Relaxed structures from a DFT study of Mo(NH2)Cp2 adsorbed on Mo/N-terminated β-Mo2N(001)

They can include metastable forms and reference structures, such as a clean host or a free molecule. Learned potentials proposed many of the starting structures, and made any amorphous part.

A slab (C10H12Mo109N55), relaxed in rev-vdW-DF2 with the first 108 atoms held:
186
Lattice="12.7318 0 0 0 12.7318 0 0 0 27.5" pbc="T T F"
Mo 2.132 0 6
Mo 6.376 0 6
Mo 10.62 0 6
Mo 2.132 4.244 6
Mo 6.376 4.244 6
Mo 10.62 4.244 6
Mo 2.132 8.488 6
Mo 6.376 8.488 6
Mo 10.62 8.488 6
N 0.01 0 6.094
N 4.254 0 6.094
N 8.498 0 6.094
N 0.01 4.244 6.094
N 4.254 4.244 6.094
N 8.498 4.244 6.094
N 0.01 8.488 6.094
N 4.254 8.488 6.094
N 8.498 8.488 6.094
Mo 0.01 2.122 6.189
Mo 4.254 2.122 6.189
Mo 8.498 2.122 6.189
Mo 0.01 6.366 6.189
Mo 4.254 6.366 6.189
Mo 8.498 6.366 6.189
Mo 0.01 10.61 6.189
Mo 4.254 10.61 6.189
Mo 8.498 10.61 6.189
Mo 2.132 2.122 7.997
Mo 6.376 2.122 7.997
Mo 10.62 2.122 7.997
Mo 2.132 6.366 7.997
Mo 6.376 6.366 7.997
Mo 10.62 6.366 7.997
Mo 2.132 10.61 7.997
Mo 6.376 10.61 7.997
Mo 10.62 10.61 7.997
N 2.132 0 8.091
N 6.376 0 8.091
N 10.62 0 8.091
N 2.132 4.244 8.091
N 6.376 4.244 8.091
N 10.62 4.244 8.091
N 2.132 8.488 8.091
N 6.376 8.488 8.091
N 10.62 8.488 8.091
Mo 0.01 0 8.185
Mo 4.254 0 8.185
Mo 8.498 0 8.185
Mo 0.01 4.244 8.185
Mo 4.254 4.244 8.185
Mo 8.498 4.244 8.185
Mo 0.01 8.488 8.185
Mo 4.254 8.488 8.185
Mo 8.498 8.488 8.185
Mo 0.01 2.122 9.993
Mo 4.254 2.122 9.993
Mo 8.498 2.122 9.993
Mo 0.01 6.366 9.993
Mo 4.254 6.366 9.993
Mo 8.498 6.366 9.993
Mo 0.01 10.61 9.993
Mo 4.254 10.61 9.993
Mo 8.498 10.61 9.993
N 2.132 2.122 10.088
N 6.376 2.122 10.088
N 10.62 2.122 10.088
N 2.132 6.366 10.088
N 6.376 6.366 10.088
N 10.62 6.366 10.088
N 2.132 10.61 10.088
N 6.376 10.61 10.088
N 10.62 10.61 10.088
Mo 2.132 0 10.182
Mo 6.376 0 10.182
Mo 10.62 0 10.182
Mo 2.132 4.244 10.182
Mo 6.376 4.244 10.182
Mo 10.62 4.244 10.182
Mo 2.132 8.488 10.182
Mo 6.376 8.488 10.182
Mo 10.62 8.488 10.182
Mo 0.01 0 11.99
Mo 4.254 0 11.99
Mo 8.498 0 11.99
Mo 0.01 4.244 11.99
Mo 4.254 4.244 11.99
Mo 8.498 4.244 11.99
Mo 0.01 8.488 11.99
Mo 4.254 8.488 11.99
Mo 8.498 8.488 11.99
N 0.01 2.122 12.084
N 4.254 2.122 12.084
N 8.498 2.122 12.084
N 0.01 6.366 12.084
N 4.254 6.366 12.084
N 8.498 6.366 12.084
N 0.01 10.61 12.084
N 4.254 10.61 12.084
N 8.498 10.61 12.084
Mo 2.132 2.122 12.178
Mo 6.376 2.122 12.178
Mo 10.62 2.122 12.178
Mo 2.132 6.366 12.178
Mo 6.376 6.366 12.178
Mo 10.62 6.366 12.178
Mo 2.132 10.61 12.178
Mo 6.376 10.61 12.178
Mo 10.62 10.61 12.178
N 4.261 0.003 14.038
N 0.007 4.237 14.02
N 4.241 8.491 14.044
N 0.007 12.729 14.035
Mo 2.138 0.041 14.07
Mo 6.377 0 14.142
N 8.499 0.001 14.06
Mo 10.616 0.007 14.146
Mo 2.128 4.196 14.091
N 8.498 4.248 14.065
N 4.249 4.255 14.051
N 0.024 8.492 14.067
N 8.501 8.484 14.056
Mo 0.027 2.112 14.243
Mo 10.638 4.247 14.154
Mo 6.374 4.264 14.156
Mo 12.723 6.382 14.232
Mo 2.134 8.496 14.235
Mo 6.345 8.476 14.158
Mo 10.646 8.497 14.171
Mo 12.705 10.587 14.241
Mo 4.233 2.117 14.256
Mo 8.515 2.127 14.259
Mo 4.294 6.373 14.277
Mo 8.447 6.372 14.253
Mo 4.257 10.584 14.256
Mo 8.506 10.61 14.26
Mo 2.137 2.088 15.972
Mo 6.388 2.115 15.96
Mo 10.61 2.129 15.977
Mo 4.319 4.218 16.045
Mo 12.72 4.29 16.05
Mo 6.388 6.363 15.975
Mo 10.689 6.396 16.006
Mo 2.111 10.604 15.959
Mo 6.395 10.627 15.965
Mo 10.612 10.64 15.978
Mo 0.002 12.725 16.017
Mo 4.253 12.721 16.025
Mo 8.511 0.005 16.059
Mo 8.486 4.228 16.059
Mo 2.035 6.278 16.072
Mo 8.473 8.502 16.054
N 2.19 4.133 16.207
Mo 12.702 8.384 16.21
Mo 4.32 8.514 16.174
N 2.12 12.709 16.229
N 6.376 0.005 16.307
N 10.63 0.027 16.321
N 6.399 4.246 16.348
N 10.597 4.244 16.291
N 6.405 8.497 16.326
N 10.547 8.574 16.305
N 2.142 8.39 16.392
C 0.462 5.709 17.729
C 12.197 6.804 17.791
H 0.157 4.646 18.062
H 11.109 6.568 18.051
C 1.709 6.196 18.315
N 4.111 8.092 18.259
Mo 2.373 9.377 18.275
H 3.922 7.1 18.433
H 3.201 12.497 18.427
C 0.059 7.909 18.548
H 2.378 5.481 18.804
H 4.913 8.371 18.832
C 1.415 7.505 18.983
C 2.875 11.639 19.012
H 0.647 11.888 18.997
H 12.17 8.583 19.137
C 1.524 11.345 19.344
H 4.795 10.673 19.612
C 3.709 10.701 19.674
H 1.587 7.492 20.07
C 1.523 10.245 20.249
C 2.875 9.846 20.463
H 0.644 9.792 20.701
H 3.21 9.03 21.097

A slab (C10H12Mo109N55), relaxed in rev-vdW-DF2 with the first 108 atoms held:
186
Lattice="12.7318 0 0 0 12.7318 0 0 0 27.5" pbc="T T F"
Mo 2.132 0 6
Mo 6.376 0 6
Mo 10.62 0 6
Mo 2.132 4.244 6
Mo 6.376 4.244 6
Mo 10.62 4.244 6
Mo 2.132 8.488 6
Mo 6.376 8.488 6
Mo 10.62 8.488 6
N 0.01 0 6.094
N 4.254 0 6.094
N 8.498 0 6.094
N 0.01 4.244 6.094
N 4.254 4.244 6.094
N 8.498 4.244 6.094
N 0.01 8.488 6.094
N 4.254 8.488 6.094
N 8.498 8.488 6.094
Mo 0.01 2.122 6.189
Mo 4.254 2.122 6.189
Mo 8.498 2.122 6.189
Mo 0.01 6.366 6.189
Mo 4.254 6.366 6.189
Mo 8.498 6.366 6.189
Mo 0.01 10.61 6.189
Mo 4.254 10.61 6.189
Mo 8.498 10.61 6.189
Mo 2.132 2.122 7.997
Mo 6.376 2.122 7.997
Mo 10.62 2.122 7.997
Mo 2.132 6.366 7.997
Mo 6.376 6.366 7.997
Mo 10.62 6.366 7.997
Mo 2.132 10.61 7.997
Mo 6.376 10.61 7.997
Mo 10.62 10.61 7.997
N 2.132 0 8.091
N 6.376 0 8.091
N 10.62 0 8.091
N 2.132 4.244 8.091
N 6.376 4.244 8.091
N 10.62 4.244 8.091
N 2.132 8.488 8.091
N 6.376 8.488 8.091
N 10.62 8.488 8.091
Mo 0.01 0 8.185
Mo 4.254 0 8.185
Mo 8.498 0 8.185
Mo 0.01 4.244 8.185
Mo 4.254 4.244 8.185
Mo 8.498 4.244 8.185
Mo 0.01 8.488 8.185
Mo 4.254 8.488 8.185
Mo 8.498 8.488 8.185
Mo 0.01 2.122 9.993
Mo 4.254 2.122 9.993
Mo 8.498 2.122 9.993
Mo 0.01 6.366 9.993
Mo 4.254 6.366 9.993
Mo 8.498 6.366 9.993
Mo 0.01 10.61 9.993
Mo 4.254 10.61 9.993
Mo 8.498 10.61 9.993
N 2.132 2.122 10.088
N 6.376 2.122 10.088
N 10.62 2.122 10.088
N 2.132 6.366 10.088
N 6.376 6.366 10.088
N 10.62 6.366 10.088
N 2.132 10.61 10.088
N 6.376 10.61 10.088
N 10.62 10.61 10.088
Mo 2.132 0 10.182
Mo 6.376 0 10.182
Mo 10.62 0 10.182
Mo 2.132 4.244 10.182
Mo 6.376 4.244 10.182
Mo 10.62 4.244 10.182
Mo 2.132 8.488 10.182
Mo 6.376 8.488 10.182
Mo 10.62 8.488 10.182
Mo 0.01 0 11.99
Mo 4.254 0 11.99
Mo 8.498 0 11.99
Mo 0.01 4.244 11.99
Mo 4.254 4.244 11.99
Mo 8.498 4.244 11.99
Mo 0.01 8.488 11.99
Mo 4.254 8.488 11.99
Mo 8.498 8.488 11.99
N 0.01 2.122 12.084
N 4.254 2.122 12.084
N 8.498 2.122 12.084
N 0.01 6.366 12.084
N 4.254 6.366 12.084
N 8.498 6.366 12.084
N 0.01 10.61 12.084
N 4.254 10.61 12.084
N 8.498 10.61 12.084
Mo 2.132 2.122 12.178
Mo 6.376 2.122 12.178
Mo 10.62 2.122 12.178
Mo 2.132 6.366 12.178
Mo 6.376 6.366 12.178
Mo 10.62 6.366 12.178
Mo 2.132 10.61 12.178
Mo 6.376 10.61 12.178
Mo 10.62 10.61 12.178
N 8.517 0.001 14.05
N 12.723 0.008 14.025
N 0.01 4.24 14.049
N 0.013 8.483 14.04
N 4.239 12.729 14.048
Mo 2.094 0.008 14.133
N 4.255 4.247 14.057
Mo 6.379 4.242 14.146
N 8.501 4.242 14.055
Mo 10.617 4.239 14.148
Mo 2.131 4.252 14.145
Mo 2.116 8.473 14.14
N 4.257 8.49 14.057
N 8.512 8.493 14.06
Mo 10.633 8.471 14.15
Mo 6.383 12.722 14.105
Mo 4.257 2.132 14.25
Mo 6.377 8.504 14.157
Mo 0.02 10.629 14.233
Mo 4.317 10.613 14.239
Mo 8.458 10.611 14.248
Mo 10.638 12.705 14.189
Mo 0.001 2.116 14.272
Mo 8.513 2.11 14.262
Mo 4.234 6.371 14.254
Mo 8.53 6.367 14.264
Mo 12.717 6.369 14.258
Mo 6.368 2.154 15.945
Mo 4.303 0.026 16.033
Mo 2.146 2.158 15.958
Mo 0.011 4.253 16.037
Mo 8.494 4.27 16.046
Mo 10.625 6.341 15.997
Mo 2.132 6.376 15.975
Mo 6.377 6.363 15.962
Mo 2.11 10.598 15.97
Mo 6.361 10.595 15.957
Mo 10.638 2.101 16.066
Mo 4.243 4.272 16.054
Mo 4.266 8.465 16.052
Mo 8.452 8.479 16.054
Mo 12.689 8.584 16.07
Mo 0.174 12.604 16.146
Mo 8.39 12.724 16.093
Mo 10.693 10.603 16.188
N 6.363 0.012 16.287
N 2.259 0.075 16.266
N 10.621 4.239 16.305
N 2.122 4.266 16.317
N 6.369 4.255 16.314
N 10.546 8.4 16.285
N 2.126 8.47 16.269
N 6.354 8.49 16.345
N 10.697 12.702 16.334
C 0.698 11.086 17.731
C 12.302 10.128 17.769
H 1.764 10.72 17.97
H 12.514 9.067 18.135
N 10.73 1.893 18.206
Mo 9.723 12.704 18.312
H 6.79 11.455 18.441
C 0.289 12.33 18.387
H 11.705 1.836 18.519
H 6.895 1.438 18.606
C 11.207 10.759 18.573
H 10.295 2.695 18.67
H 1.031 0.223 18.889
C 7.544 12.038 18.968
C 11.715 12.065 19.045
C 7.581 0.735 19.076
H 10.646 10.094 19.23
C 8.505 11.505 19.88
C 8.56 1.061 20.057
H 8.686 10.448 20.057
H 11.7 12.269 20.121
H 8.836 2.067 20.363
C 9.117 12.595 20.568
H 9.88 12.522 21.338

A slab (C10H12Mo109N55), relaxed in rev-vdW-DF2 with the first 108 atoms held:
186
Lattice="12.7318 0 0 0 12.7318 0 0 0 27.5" pbc="T T F"
Mo 2.132 0 6
Mo 6.376 0 6
Mo 10.62 0 6
Mo 2.132 4.244 6
Mo 6.376 4.244 6
Mo 10.62 4.244 6
Mo 2.132 8.488 6
Mo 6.376 8.488 6
Mo 10.62 8.488 6
N 0.01 0 6.094
N 4.254 0 6.094
N 8.498 0 6.094
N 0.01 4.244 6.094
N 4.254 4.244 6.094
N 8.498 4.244 6.094
N 0.01 8.488 6.094
N 4.254 8.488 6.094
N 8.498 8.488 6.094
Mo 0.01 2.122 6.189
Mo 4.254 2.122 6.189
Mo 8.498 2.122 6.189
Mo 0.01 6.366 6.189
Mo 4.254 6.366 6.189
Mo 8.498 6.366 6.189
Mo 0.01 10.61 6.189
Mo 4.254 10.61 6.189
Mo 8.498 10.61 6.189
Mo 2.132 2.122 7.997
Mo 6.376 2.122 7.997
Mo 10.62 2.122 7.997
Mo 2.132 6.366 7.997
Mo 6.376 6.366 7.997
Mo 10.62 6.366 7.997
Mo 2.132 10.61 7.997
Mo 6.376 10.61 7.997
Mo 10.62 10.61 7.997
N 2.132 0 8.091
N 6.376 0 8.091
N 10.62 0 8.091
N 2.132 4.244 8.091
N 6.376 4.244 8.091
N 10.62 4.244 8.091
N 2.132 8.488 8.091
N 6.376 8.488 8.091
N 10.62 8.488 8.091
Mo 0.01 0 8.185
Mo 4.254 0 8.185
Mo 8.498 0 8.185
Mo 0.01 4.244 8.185
Mo 4.254 4.244 8.185
Mo 8.498 4.244 8.185
Mo 0.01 8.488 8.185
Mo 4.254 8.488 8.185
Mo 8.498 8.488 8.185
Mo 0.01 2.122 9.993
Mo 4.254 2.122 9.993
Mo 8.498 2.122 9.993
Mo 0.01 6.366 9.993
Mo 4.254 6.366 9.993
Mo 8.498 6.366 9.993
Mo 0.01 10.61 9.993
Mo 4.254 10.61 9.993
Mo 8.498 10.61 9.993
N 2.132 2.122 10.088
N 6.376 2.122 10.088
N 10.62 2.122 10.088
N 2.132 6.366 10.088
N 6.376 6.366 10.088
N 10.62 6.366 10.088
N 2.132 10.61 10.088
N 6.376 10.61 10.088
N 10.62 10.61 10.088
Mo 2.132 0 10.182
Mo 6.376 0 10.182
Mo 10.62 0 10.182
Mo 2.132 4.244 10.182
Mo 6.376 4.244 10.182
Mo 10.62 4.244 10.182
Mo 2.132 8.488 10.182
Mo 6.376 8.488 10.182
Mo 10.62 8.488 10.182
Mo 0.01 0 11.99
Mo 4.254 0 11.99
Mo 8.498 0 11.99
Mo 0.01 4.244 11.99
Mo 4.254 4.244 11.99
Mo 8.498 4.244 11.99
Mo 0.01 8.488 11.99
Mo 4.254 8.488 11.99
Mo 8.498 8.488 11.99
N 0.01 2.122 12.084
N 4.254 2.122 12.084
N 8.498 2.122 12.084
N 0.01 6.366 12.084
N 4.254 6.366 12.084
N 8.498 6.366 12.084
N 0.01 10.61 12.084
N 4.254 10.61 12.084
N 8.498 10.61 12.084
Mo 2.132 2.122 12.178
Mo 6.376 2.122 12.178
Mo 10.62 2.122 12.178
Mo 2.132 6.366 12.178
Mo 6.376 6.366 12.178
Mo 10.62 6.366 12.178
Mo 2.132 10.61 12.178
Mo 6.376 10.61 12.178
Mo 10.62 10.61 12.178
N 0.029 0 14.05
N 4.235 0.008 14.024
N 4.254 4.24 14.049
N 4.257 8.483 14.04
N 8.483 12.729 14.048
Mo 6.338 0.008 14.133
N 0.013 4.242 14.055
Mo 2.129 4.239 14.147
N 8.499 4.247 14.057
Mo 10.623 4.242 14.146
Mo 6.374 4.252 14.145
N 0.024 8.493 14.06
Mo 2.145 8.472 14.149
Mo 6.359 8.473 14.14
N 8.501 8.49 14.057
Mo 10.626 12.722 14.106
Mo 8.501 2.132 14.25
Mo 10.621 8.503 14.156
Mo 4.263 10.629 14.233
Mo 8.56 10.613 14.239
Mo 12.702 10.611 14.249
Mo 2.151 12.705 14.191
Mo 0.024 2.11 14.262
Mo 4.246 2.117 14.271
Mo 0.042 6.367 14.264
Mo 4.229 6.369 14.258
Mo 8.478 6.371 14.254
Mo 10.612 2.154 15.946
Mo 8.547 0.025 16.033
Mo 6.391 2.157 15.958
Mo 0.005 4.27 16.046
Mo 4.255 4.254 16.036
Mo 2.137 6.341 15.997
Mo 6.376 6.376 15.976
Mo 10.621 6.363 15.962
Mo 6.353 10.599 15.971
Mo 10.605 10.595 15.958
Mo 2.151 2.103 16.067
Mo 8.486 4.271 16.054
Mo 8.509 8.466 16.052
Mo 12.695 8.479 16.054
Mo 4.201 8.584 16.069
Mo 4.416 12.604 16.146
Mo 12.634 12.725 16.092
Mo 2.204 10.603 16.188
N 10.606 0.008 16.29
N 6.501 0.074 16.265
N 2.133 4.24 16.305
N 6.366 4.266 16.317
N 10.613 4.253 16.313
N 2.058 8.401 16.285
N 6.369 8.47 16.269
N 10.597 8.49 16.345
N 2.209 12.703 16.337
C 4.939 11.086 17.732
C 3.813 10.127 17.768
H 6.005 10.721 17.972
H 4.024 9.067 18.134
N 2.255 1.896 18.205
Mo 1.233 12.716 18.313
C 4.528 12.329 18.388
H 3.232 1.829 18.511
H 11.069 11.408 18.473
H 11.094 1.395 18.578
C 2.715 10.758 18.569
H 1.833 2.703 18.673
H 5.27 0.222 18.891
C 11.803 12.025 18.991
C 3.222 12.063 19.045
C 11.803 0.723 19.061
H 2.149 10.093 19.222
C 0.047 11.541 19.915
C 0.046 1.101 20.026
H 0.254 10.494 20.123
H 3.205 12.262 20.122
H 0.296 2.123 20.3
C 0.636 12.665 20.569
H 1.402 12.633 21.337

A slab (C10H12Mo109N55), relaxed in rev-vdW-DF2 with the first 108 atoms held:
186
Lattice="12.7318 0 0 0 12.7318 0 0 0 27.5" pbc="T T F"
Mo 2.132 0 6
Mo 6.376 0 6
Mo 10.62 0 6
Mo 2.132 4.244 6
Mo 6.376 4.244 6
Mo 10.62 4.244 6
Mo 2.132 8.488 6
Mo 6.376 8.488 6
Mo 10.62 8.488 6
N 0.01 0 6.094
N 4.254 0 6.094
N 8.498 0 6.094
N 0.01 4.244 6.094
N 4.254 4.244 6.094
N 8.498 4.244 6.094
N 0.01 8.488 6.094
N 4.254 8.488 6.094
N 8.498 8.488 6.094
Mo 0.01 2.122 6.189
Mo 4.254 2.122 6.189
Mo 8.498 2.122 6.189
Mo 0.01 6.366 6.189
Mo 4.254 6.366 6.189
Mo 8.498 6.366 6.189
Mo 0.01 10.61 6.189
Mo 4.254 10.61 6.189
Mo 8.498 10.61 6.189
Mo 2.132 2.122 7.997
Mo 6.376 2.122 7.997
Mo 10.62 2.122 7.997
Mo 2.132 6.366 7.997
Mo 6.376 6.366 7.997
Mo 10.62 6.366 7.997
Mo 2.132 10.61 7.997
Mo 6.376 10.61 7.997
Mo 10.62 10.61 7.997
N 2.132 0 8.091
N 6.376 0 8.091
N 10.62 0 8.091
N 2.132 4.244 8.091
N 6.376 4.244 8.091
N 10.62 4.244 8.091
N 2.132 8.488 8.091
N 6.376 8.488 8.091
N 10.62 8.488 8.091
Mo 0.01 0 8.185
Mo 4.254 0 8.185
Mo 8.498 0 8.185
Mo 0.01 4.244 8.185
Mo 4.254 4.244 8.185
Mo 8.498 4.244 8.185
Mo 0.01 8.488 8.185
Mo 4.254 8.488 8.185
Mo 8.498 8.488 8.185
Mo 0.01 2.122 9.993
Mo 4.254 2.122 9.993
Mo 8.498 2.122 9.993
Mo 0.01 6.366 9.993
Mo 4.254 6.366 9.993
Mo 8.498 6.366 9.993
Mo 0.01 10.61 9.993
Mo 4.254 10.61 9.993
Mo 8.498 10.61 9.993
N 2.132 2.122 10.088
N 6.376 2.122 10.088
N 10.62 2.122 10.088
N 2.132 6.366 10.088
N 6.376 6.366 10.088
N 10.62 6.366 10.088
N 2.132 10.61 10.088
N 6.376 10.61 10.088
N 10.62 10.61 10.088
Mo 2.132 0 10.182
Mo 6.376 0 10.182
Mo 10.62 0 10.182
Mo 2.132 4.244 10.182
Mo 6.376 4.244 10.182
Mo 10.62 4.244 10.182
Mo 2.132 8.488 10.182
Mo 6.376 8.488 10.182
Mo 10.62 8.488 10.182
Mo 0.01 0 11.99
Mo 4.254 0 11.99
Mo 8.498 0 11.99
Mo 0.01 4.244 11.99
Mo 4.254 4.244 11.99
Mo 8.498 4.244 11.99
Mo 0.01 8.488 11.99
Mo 4.254 8.488 11.99
Mo 8.498 8.488 11.99
N 0.01 2.122 12.084
N 4.254 2.122 12.084
N 8.498 2.122 12.084
N 0.01 6.366 12.084
N 4.254 6.366 12.084
N 8.498 6.366 12.084
N 0.01 10.61 12.084
N 4.254 10.61 12.084
N 8.498 10.61 12.084
Mo 2.132 2.122 12.178
Mo 6.376 2.122 12.178
Mo 10.62 2.122 12.178
Mo 2.132 6.366 12.178
Mo 6.376 6.366 12.178
Mo 10.62 6.366 12.178
Mo 2.132 10.61 12.178
Mo 6.376 10.61 12.178
Mo 10.62 10.61 12.178
N 8.501 4.25 14.022
N 4.247 8.484 14.038
N 8.5 8.49 14.035
N 4.266 12.729 14.044
N 0.007 0.005 14.056
N 0.009 4.24 14.065
N 4.259 4.233 14.052
Mo 6.38 4.292 14.093
Mo 6.371 8.446 14.073
N 0.009 8.487 14.06
Mo 2.132 8.488 14.143
Mo 10.624 8.481 14.146
N 8.484 12.727 14.064
Mo 2.163 0.012 14.158
Mo 8.516 2.106 14.232
Mo 2.134 4.225 14.156
Mo 10.602 4.241 14.155
Mo 8.48 6.375 14.244
Mo 8.535 10.633 14.24
Mo 6.376 12.725 14.232
Mo 10.593 12.723 14.171
Mo 0.06 2.116 14.253
Mo 4.213 2.116 14.276
Mo 4.276 6.372 14.258
Mo 12.725 6.361 14.259
Mo 0.001 10.61 14.26
Mo 4.25 10.636 14.254
Mo 2.119 2.126 15.975
Mo 10.551 2.092 16.007
Mo 4.189 4.27 16.045
Mo 2.121 6.374 15.961
Mo 6.372 6.399 15.973
Mo 10.629 6.358 15.977
Mo 4.259 8.506 16.027
Mo 8.505 8.496 16.016
Mo 2.111 10.592 15.963
Mo 6.396 10.617 15.956
Mo 10.628 10.58 15.978
Mo 6.473 2.206 16.074
Mo 8.517 4.195 16.051
Mo 0.022 4.262 16.059
Mo 12.728 8.482 16.059
Mo 0.033 12.719 16.053
Mo 8.537 0.102 16.208
N 6.318 4.353 16.21
N 6.388 8.51 16.233
Mo 4.182 12.708 16.171
N 2.108 4.242 16.348
N 10.641 4.244 16.292
N 2.133 8.483 16.305
N 10.609 8.461 16.32
N 10.691 12.645 16.305
N 2.099 12.722 16.327
N 6.363 0.094 16.39
C 8.044 2.771 17.733
C 9.045 1.68 17.791
H 10.133 1.918 18.05
H 8.345 3.834 18.067
N 4.389 0.411 18.253
C 6.799 2.276 18.317
Mo 6.107 11.833 18.269
H 4.595 1.401 18.42
H 5.019 8.766 18.447
C 8.454 0.567 18.537
H 3.58 0.152 18.825
H 6.13 2.987 18.812
H 7.648 9.159 18.853
C 7.095 0.961 18.976
C 5.456 9.594 19.006
H 9.077 12.621 19.121
C 6.846 9.778 19.246
C 4.746 10.582 19.733
H 3.664 10.698 19.741
H 6.935 0.972 20.065
C 6.994 10.863 20.161
C 5.691 11.359 20.473
H 7.933 11.232 20.566
H 5.458 12.182 21.141
